Relaxed structures: GaAs0.5P0.5/Zn0.75Mg0.25S0.25Se0.75 on GaAs0.5P0.5(110)

Each layer is strained to the substrate's lattice, and an alloy is one quasirandom cell.

Bulk Zn0.75Mg0.25S0.25Se0.75, strained in its (110) plane (4 Mg, 4 S, 12 Se and 12 Zn atoms), relaxed in r2SCAN+rVV10:
32
Lattice="7.839 0 0 0 11.086 0 0 0 8.1084" pbc="T T T"
Se 5.893 4.155 1.034
Se 1.939 4.27 1.019
Zn 3.947 5.587 1.02
S 1.884 9.62 1.044
S 5.968 9.601 1.044
Mg 3.944 10.923 1.022
Zn 7.804 5.659 1.079
Zn 7.83 10.997 1.081
S 7.788 1.335 2.948
Zn 5.932 2.744 3.032
Mg 1.898 2.765 3.013
S 7.829 6.949 3.031
Se 3.931 6.954 3.019
Zn 1.897 8.294 2.986
Zn 5.942 8.299 2.983
Se 3.964 1.33 3.064
Mg 7.812 0.061 5.005
Se 5.911 4.155 5.05
Se 1.944 4.276 5.026
Zn 7.814 5.681 5.004
Zn 3.959 5.624 5.065
Se 1.973 9.62 5.056
Se 5.855 9.597 5.051
Zn 3.929 11.046 5.061
Se 3.959 1.326 7.07
Mg 1.944 2.835 7.078
Zn 5.887 2.803 7.103
Se 7.827 6.938 7.105
Se 3.935 6.96 7.122
Se 7.795 1.317 7.19
Zn 1.943 8.36 7.166
Zn 5.9 8.382 7.163

A superlattice of the two layers (16 As, 32 Ga, 8 Mg, 16 P, 8 S, 24 Se and 24 Zn atoms), relaxed in r2SCAN:
128
Lattice="7.839 0 0 0 11.086 0 0 0 31.8857" pbc="T T T"
As 1.973 4.245 1.021
As 5.864 4.215 0.994
As 1.971 9.712 0.973
P 5.867 9.719 1.019
Ga 3.921 5.628 1.134
Ga 7.835 5.602 1.116
Ga 7.791 11.04 1.068
Ga 3.967 11.084 1.096
P 3.931 1.443 2.956
As 7.829 1.448 2.97
Ga 2.009 2.818 2.963
Ga 5.83 2.85 3.004
P 7.819 7.045 2.969
P 3.937 7.052 3
Ga 1.958 8.36 3.001
Ga 5.878 8.408 2.982
Ga 3.919 0.032 4.857
As 1.972 4.255 4.915
P 5.86 4.255 4.903
Ga 7.788 5.618 4.857
Ga 3.965 5.667 4.926
P 1.974 9.754 4.906
P 5.865 9.763 4.919
Ga 0 11.071 4.913
Ga 5.875 2.895 6.828
Ga 2.009 8.39 6.831
As 3.931 1.439 6.853
As 7.822 1.44 6.861
Ga 1.958 2.847 6.883
P 3.936 7.033 6.865
As 7.825 7.026 6.853
Ga 5.833 8.436 6.88
Ga 7.785 0.029 8.839
Ga 3.924 5.717 8.833
Ga 3.969 0.069 8.872
As 1.975 4.263 8.85
As 5.864 4.257 8.853
Ga 7.835 5.67 8.881
As 1.97 9.752 8.859
P 5.864 9.752 8.853
P 3.936 1.437 10.788
As 7.826 1.444 10.809
Ga 2.015 2.8 10.785
P 3.934 7.031 10.8
P 7.823 7.032 10.805
Ga 5.876 8.394 10.801
Ga 5.827 2.85 10.85
Ga 1.962 8.347 10.861
Ga 3.921 0.057 12.698
As 1.974 4.266 12.72
Ga 7.79 5.622 12.693
Ga 3.965 5.683 12.745
P 5.865 9.774 12.733
P 5.863 4.263 12.751
P 1.977 9.765 12.76
Ga 0.002 11.08 12.758
Ga 1.96 2.771 14.612
Ga 5.882 2.804 14.601
Ga 1.983 8.339 14.639
Ga 5.859 8.363 14.622
As 3.93 1.396 14.716
As 7.832 1.379 14.746
P 3.935 7.029 14.693
As 7.827 6.976 14.711
Zn 3.942 5.627 16.54
Se 1.967 4.185 16.621
Se 5.884 4.13 16.7
Zn 7.829 5.63 16.699
S 1.879 9.564 16.696
S 5.961 9.561 16.68
Mg 3.928 10.892 16.719
Zn 7.829 11.013 16.671
S 7.785 1.268 18.613
Mg 1.898 2.685 18.645
Se 3.925 6.869 18.645
Zn 1.899 8.218 18.639
Zn 5.942 8.216 18.615
Zn 5.931 2.677 18.683
S 7.836 6.869 18.695
Se 3.964 1.264 18.768
Se 5.911 4.09 20.696
Se 1.947 4.193 20.657
Zn 3.956 5.551 20.697
Zn 7.822 5.605 20.662
Se 1.973 9.547 20.702
Se 5.86 9.509 20.693
Zn 3.936 10.957 20.745
Mg 7.811 11.065 20.653
Se 3.966 1.251 22.744
Zn 5.892 2.734 22.745
Mg 1.959 2.764 22.721
Se 7.804 1.251 22.824
Se 3.927 6.874 22.766
Se 7.83 6.853 22.768
Zn 1.942 8.283 22.806
Zn 5.896 8.287 22.809
Se 5.888 4.079 24.785
Se 1.942 4.177 24.781
Zn 3.941 5.513 24.786
S 5.956 9.53 24.79
S 1.883 9.553 24.782
Mg 3.936 10.86 24.806
Zn 7.823 10.925 24.82
Zn 7.808 5.569 24.851
S 7.783 1.253 26.694
Zn 1.896 8.225 26.716
Zn 5.941 8.225 26.729
Mg 1.893 2.674 26.774
Zn 5.931 2.665 26.775
Se 3.926 6.879 26.782
S 7.83 6.874 26.79
Se 3.963 1.25 26.861
Mg 7.8 11.055 28.738
Se 5.914 4.078 28.781
Se 1.935 4.192 28.779
Zn 3.96 5.521 28.817
Zn 7.808 5.609 28.77
Se 5.863 9.491 28.814
Se 1.969 9.551 28.769
Zn 3.946 10.934 28.845
Se 3.99 1.264 30.853
Se 7.778 1.309 30.887
Mg 1.974 2.786 30.855
Zn 5.875 2.84 30.908
Se 3.937 6.882 30.877
Se 7.82 6.898 30.872
Zn 1.965 8.329 30.891
Zn 5.872 8.38 31.004
